Relaxed structures from a DFT study of COOH adsorbed on N/Ti-terminated TiN(100)

They can include metastable forms and reference structures, such as a clean host or a free molecule. Learned potentials proposed many of the starting structures, and made any amorphous part.

A slab (CHN48O2Ti48), relaxed in rev-vdW-DF2 with the first 48 atoms held:
100
Lattice="10.7848 0 0 -4.148 9.9552 0 0 0 22.5" pbc="T T F"
N 0.01 0 6
Ti 2.084 0.415 6
N 4.158 0.83 6
Ti 6.232 1.244 6
N 8.306 1.659 6
Ti -0.405 2.074 6
N 1.669 2.489 6
Ti 3.743 2.904 6
N 5.817 3.318 6
Ti 7.891 3.733 6
N -0.82 4.148 6
Ti 1.254 4.563 6
N 3.328 4.978 6
Ti 5.402 5.392 6
N 7.476 5.807 6
Ti -1.234 6.222 6
N 0.84 6.637 6
Ti 2.914 7.052 6
N 4.988 7.466 6
Ti 7.062 7.881 6
N -1.649 8.296 6
Ti 0.425 8.711 6
N 2.499 9.126 6
Ti 4.573 9.54 6
Ti 0.01 0 8.115
N 2.084 0.415 8.115
Ti 4.158 0.83 8.115
N 6.232 1.244 8.115
Ti 8.306 1.659 8.115
N -0.405 2.074 8.115
Ti 1.669 2.489 8.115
N 3.743 2.904 8.115
Ti 5.817 3.318 8.115
N 7.891 3.733 8.115
Ti -0.82 4.148 8.115
N 1.254 4.563 8.115
Ti 3.328 4.978 8.115
N 5.402 5.392 8.115
Ti 7.476 5.807 8.115
N -1.234 6.222 8.115
Ti 0.84 6.637 8.115
N 2.914 7.052 8.115
Ti 4.988 7.466 8.115
N 7.062 7.881 8.115
Ti -1.649 8.296 8.115
N 0.425 8.711 8.115
Ti 2.499 9.126 8.115
N 4.573 9.54 8.115
N 0.016 0.001 10.242
Ti 2.108 0.421 10.232
Ti 6.208 1.251 10.222
N 8.303 1.658 10.241
Ti -0.402 2.076 10.215
N 1.673 2.489 10.244
Ti 3.759 2.884 10.222
Ti 7.873 3.73 10.232
N -0.825 4.147 10.242
Ti 1.253 4.562 10.221
N 3.329 4.974 10.241
Ti 5.406 5.374 10.232
N 7.476 5.806 10.25
Ti -1.235 6.221 10.223
N 0.839 6.643 10.242
Ti 2.914 7.055 10.215
N 4.988 7.461 10.242
Ti 7.061 7.88 10.223
Ti 0.421 8.735 10.231
N 2.498 9.129 10.244
Ti 4.572 9.539 10.221
N 4.159 0.831 10.252
N 5.816 3.317 10.267
N -1.648 8.297 10.251
Ti 0.011 0 12.234
Ti 8.311 1.659 12.229
Ti 1.661 2.489 12.233
Ti -0.821 4.147 12.235
Ti 3.326 4.982 12.229
Ti 7.474 5.803 12.246
Ti 0.84 6.637 12.234
Ti 4.987 7.465 12.235
Ti -1.645 8.302 12.248
Ti 2.503 9.118 12.233
N 6.272 1.224 12.29
N 3.709 2.932 12.29
N 2.08 0.417 12.395
Ti 4.166 0.842 12.39
N -0.404 2.074 12.38
Ti 5.814 3.314 12.372
N 7.895 3.73 12.395
N 1.25 4.566 12.383
N 5.398 5.395 12.395
N -1.235 6.223 12.386
N 2.913 7.052 12.38
N 7.063 7.881 12.386
N 0.429 8.708 12.395
N 4.577 9.538 12.383
C 4.717 1.669 14.437
O 5.42 2.722 14.432
O 4.395 1.188 15.657
H 4.795 1.789 16.331

A slab (CHN48O2Ti48), relaxed in rev-vdW-DF2 with the first 48 atoms held:
100
Lattice="10.7848 0 0 -4.148 9.9552 0 0 0 22.5" pbc="T T F"
N 0.01 0 6
Ti 2.084 0.415 6
N 4.158 0.83 6
Ti 6.232 1.244 6
N 8.306 1.659 6
Ti -0.405 2.074 6
N 1.669 2.489 6
Ti 3.743 2.904 6
N 5.817 3.318 6
Ti 7.891 3.733 6
N -0.82 4.148 6
Ti 1.254 4.563 6
N 3.328 4.978 6
Ti 5.402 5.392 6
N 7.476 5.807 6
Ti -1.234 6.222 6
N 0.84 6.637 6
Ti 2.914 7.052 6
N 4.988 7.466 6
Ti 7.062 7.881 6
N -1.649 8.296 6
Ti 0.425 8.711 6
N 2.499 9.126 6
Ti 4.573 9.54 6
Ti 0.01 0 8.115
N 2.084 0.415 8.115
Ti 4.158 0.83 8.115
N 6.232 1.244 8.115
Ti 8.306 1.659 8.115
N -0.405 2.074 8.115
Ti 1.669 2.489 8.115
N 3.743 2.904 8.115
Ti 5.817 3.318 8.115
N 7.891 3.733 8.115
Ti -0.82 4.148 8.115
N 1.254 4.563 8.115
Ti 3.328 4.978 8.115
N 5.402 5.392 8.115
Ti 7.476 5.807 8.115
N -1.234 6.222 8.115
Ti 0.84 6.637 8.115
N 2.914 7.052 8.115
Ti 4.988 7.466 8.115
N 7.062 7.881 8.115
Ti -1.649 8.296 8.115
N 0.425 8.711 8.115
Ti 2.499 9.126 8.115
N 4.573 9.54 8.115
N 0.009 0 10.237
Ti 2.086 0.416 10.206
N 4.156 0.833 10.243
Ti 6.234 1.231 10.22
N 8.307 1.661 10.238
Ti -0.403 2.074 10.205
N 1.669 2.486 10.236
Ti 3.74 2.916 10.225
N 5.818 3.318 10.238
Ti 7.891 3.731 10.207
N -0.821 4.145 10.235
Ti 1.262 4.569 10.233
N 3.329 4.986 10.249
Ti 5.387 5.401 10.222
N 7.478 5.803 10.236
Ti -1.227 6.221 10.218
N 0.843 6.639 10.244
Ti 2.913 7.055 10.169
N 4.984 7.465 10.244
Ti 7.054 7.878 10.217
N -1.646 8.298 10.239
Ti 0.454 8.709 10.23
Ti 4.551 9.532 10.239
N 2.499 9.118 10.27
Ti 0.015 0.018 12.225
Ti 4.129 0.84 12.234
Ti 8.327 1.67 12.229
Ti 1.655 2.482 12.229
Ti 5.836 3.312 12.229
Ti -0.825 4.124 12.226
Ti 7.496 5.789 12.229
Ti 0.711 6.592 12.238
Ti 5.123 7.482 12.238
Ti -1.667 8.311 12.228
Ti 3.345 4.872 12.254
Ti 2.473 9.286 12.328
N 2.083 0.415 12.38
N 6.228 1.27 12.406
N -0.405 2.071 12.379
N 3.741 2.895 12.392
N 7.894 3.732 12.378
N 1.251 4.563 12.397
N 5.403 5.396 12.388
N -1.241 6.216 12.386
N 7.07 7.882 12.388
N 0.421 8.699 12.371
N 4.58 9.531 12.381
N 2.924 6.991 12.736
C 2.844 7.38 14.022
O 2.609 8.57 14.388
O 3.032 6.408 14.972
H 2.943 6.837 15.846
